Relaxed point defects in ZrAs2O7 (P21/c)

Each is one defect in a periodic cell, named by the atoms that it adds and removes. Nearby atoms may have rearranged, and its site needn't be the most stable one. Unless it was free, the lattice is the bulk crystal's, which may come from another functional.

One interstitial He atom (As8HeO28Zr4), relaxed in r2SCAN with the lattice free:
41
Lattice="-5.4979 -0.0143 0.0104 -0.0833 0.0143 -8.7894 -0.0347 -13.3294 0.0221" pbc="T T T"
As -4.336 -2.456 -8.24
O -4.472 -8.248 -8.146
O -2.778 -2.983 -8
O -0.939 -11.023 -7.764
O -4.424 -0.81 -7.653
O -3.271 -5.817 -7.527
Zr -1.601 -4.611 -7.435
O -5.461 -3.365 -7.421
As -4.413 -6.946 -7.109
O -0.413 -6.248 -6.896
O -2.416 -12.996 -6.191
As -3.914 -0.293 -6.061
Zr -1.262 -11.296 -5.754
O -2.934 -10.085 -5.824
O -5.051 -12.461 -5.6
O -3.894 -7.528 -5.542
O -1.935 -4.267 -5.434
O -0.118 -9.627 -5.251
O -3.95 -1.644 -5.088
As -4.041 -9.177 -4.977
As -1.542 -4.156 -3.828
O -1.639 -11.689 -3.726
O -5.462 -3.714 -3.551
O -3.643 -9.075 -3.371
O -1.711 -5.802 -3.256
O -0.538 -0.871 -3.214
Zr -4.325 -2.032 -3.059
O -2.641 -3.226 -2.995
As -1.676 -13.04 -2.753
O -3.177 -0.33 -2.629
O -5.211 -7.128 -1.923
As -1.194 -6.403 -1.695
O -0.144 -9.981 -1.403
Zr -4.003 -8.74 -1.37
O -2.346 -7.518 -1.265
He -3.86 -4.939 -1.294
O -1.175 -12.531 -1.155
O -4.651 -2.295 -1.049
O -2.827 -10.367 -0.808
O -1.116 -5.104 -0.656
As -1.265 -10.883 -0.573
